Relaxed structures: I4/mmm Mn3Ga(001) on Pm-3m VIr3(100)

1 cell of Mn3Ga(001) on 1 of VIr3(100), with [010] along [010]; the film is strained by −0.1% and −0.1% in the plane and +0.1% along its normal. The learned potential PET-MAD placed the film on the substrate, for up to three pairs of terminations. DFT then relaxed up to 6 Å on each side of the interface, with the rest of the substrate held and the rest of the film rigid, and the same atoms of each slab alone.

The interface (4 Ga, 12 Ir, 12 Mn and 4 V atoms), relaxed in r2SCAN+rVV10:
32
Lattice="3.7997 0 0 0 3.7997 0 0 0 40.96" pbc="T T F"
Ir 1.901 1.896 6.541
V 0.007 3.798 6.651
Ir 0.001 1.897 8.414
Ir 1.9 3.798 8.414
Ir 1.898 1.898 10.336
V 0.003 3.798 10.419
Ir 1.9 0 12.248
Ir 0 1.9 12.248
V 0 0 14.148
Ir 1.9 1.9 14.148
Ir 1.9 0 16.012
Ir 0 1.9 16.013
Ir 1.9 1.9 17.933
V 0 0 18.012
Ir 1.9 0 19.765
Ir 3.799 1.9 19.79
Mn 1.9 1.899 21.687
Mn 0 3.799 21.678
Mn 1.9 0 23.576
Ga 0 1.9 23.607
Mn 0 0 25.359
Mn 1.9 1.9 25.362
Ga 1.9 0 27.146
Mn 0 1.9 27.146
Mn 0 0 28.967
Mn 1.9 1.9 28.967
Mn 1.9 0 30.788
Ga 0 1.9 30.788
Mn 0 0 32.609
Mn 1.9 1.9 32.609
Ga 1.9 0 34.431
Mn 0 1.9 34.431

The strained slab of I4/mmm Mn3Ga(001) alone (4 Ga and 12 Mn atoms), relaxed in r2SCAN+rVV10:
16
Lattice="3.7997 0 0 0 3.7997 0 0 0 25.92" pbc="T T F"
Mn 0.001 0 6.568
Mn 1.901 1.9 6.568
Mn 1.901 0 8.422
Ga 0.001 1.9 8.521
Mn 0.001 0 10.255
Mn 1.901 1.9 10.255
Ga 1.901 0 12.049
Mn 0.001 1.9 12.049
Mn 0.001 0 13.871
Mn 1.901 1.9 13.871
Mn 1.901 0 15.692
Ga 0.001 1.9 15.692
Mn 0.001 0 17.513
Mn 1.901 1.9 17.513
Ga 1.901 0 19.334
Mn 0.001 1.9 19.334

The interface (4 Ga, 12 Ir, 12 Mn and 4 V atoms), relaxed in r2SCAN+rVV10:
32
Lattice="3.7997 0 0 0 3.7997 0 0 0 40.96" pbc="T T F"
Ir 0.002 1.901 6.541
Ir 1.906 3.799 6.541
V 0.005 0 8.259
Ir 1.898 1.899 8.324
Ir 1.899 0.001 10.248
Ir 0 1.9 10.248
V 0 0 12.125
Ir 1.9 1.9 12.125
Ir 1.9 0 14.024
Ir 0 1.9 14.024
Ir 1.899 1.9 15.924
V 0.001 3.799 15.882
Ir 0 1.899 17.833
Ir 1.9 3.799 17.833
V 0 3.798 19.592
Ir 1.9 1.898 19.784
Mn 0.001 1.896 21.634
Mn 1.9 3.796 21.634
Mn 0 3.794 23.518
Ga 1.9 1.894 23.552
Mn 0 1.894 25.322
Mn 1.9 3.793 25.322
Mn 1.9 1.893 27.113
Ga 0 3.793 27.113
Mn 0 1.893 28.934
Mn 1.9 3.793 28.934
Ga 1.9 1.893 30.756
Mn 0 3.793 30.756
Mn 0 1.893 32.577
Mn 1.9 3.793 32.577
Mn 1.9 1.893 34.398
Ga 0 3.793 34.398

The slab of Pm-3m VIr3(100) alone (12 Ir and 4 V atoms), relaxed in r2SCAN+rVV10:
16
Lattice="3.7997 0 0 0 3.7997 0 0 0 26.88" pbc="T T F"
Ir 0.002 1.901 6.843
Ir 1.906 3.799 6.844
V 0.005 0 8.562
Ir 1.898 1.899 8.627
Ir 1.899 0.001 10.551
Ir 0 1.9 10.551
V 0 0 12.427
Ir 1.9 1.9 12.427
Ir 1.9 0 14.327
Ir 0 1.9 14.327
V 0.001 0 16.195
Ir 1.899 1.9 16.21
Ir 1.9 0 18.141
Ir 0 1.9 18.142
V 3.799 3.799 19.944
Ir 1.901 1.901 19.962

The interface (4 Ga, 12 Ir, 12 Mn and 4 V atoms), relaxed in r2SCAN+rVV10:
32
Lattice="3.7997 0 0 0 3.7997 0 0 0 40.96" pbc="T T F"
Ir 0.002 1.901 6.596
Ir 1.906 3.799 6.597
V 0.005 0 8.315
Ir 1.898 1.899 8.38
Ir 1.899 0.001 10.303
Ir 0 1.9 10.303
V 0 0 12.18
Ir 1.9 1.9 12.18
Ir 1.9 0 14.08
Ir 0 1.9 14.08
V 0.001 0 15.924
Ir 1.899 1.899 15.975
Ir 1.899 0 17.89
Ir 3.799 1.9 17.884
V 3.799 3.799 19.648
Ir 1.899 1.899 19.803
Ga 1.899 3.799 21.618
Mn 3.799 1.899 21.664
Mn 1.9 1.899 23.471
Mn 0 3.799 23.484
Ga 0 1.899 25.292
Mn 1.9 3.799 25.285
Mn 1.9 1.899 27.092
Mn 0 3.799 27.092
Mn 0 1.899 28.913
Ga 1.9 3.799 28.913
Mn 1.9 1.899 30.734
Mn 0 3.799 30.734
Ga 0 1.899 32.556
Mn 1.9 3.799 32.556
Mn 1.9 1.899 34.377
Mn 0 3.799 34.377

The strained slab of I4/mmm Mn3Ga(001) alone (4 Ga and 12 Mn atoms), relaxed in r2SCAN+rVV10:
16
Lattice="3.7997 0 0 0 3.7997 0 0 0 25.92" pbc="T T F"
Mn 0.003 1.902 6.566
Ga 1.903 0.002 6.7
Mn 0.003 0.002 8.423
Mn 1.903 1.902 8.423
Ga 0.003 1.902 10.22
Mn 1.903 0.002 10.251
Mn 0.003 0.002 12.049
Mn 1.903 1.902 12.049
Ga 1.903 0.002 13.871
Mn 0.003 1.902 13.871
Mn 0.003 0.002 15.692
Mn 1.903 1.902 15.692
Mn 1.903 0.002 17.513
Ga 0.003 1.902 17.513
Mn 0.003 0.002 19.334
Mn 1.903 1.902 19.334
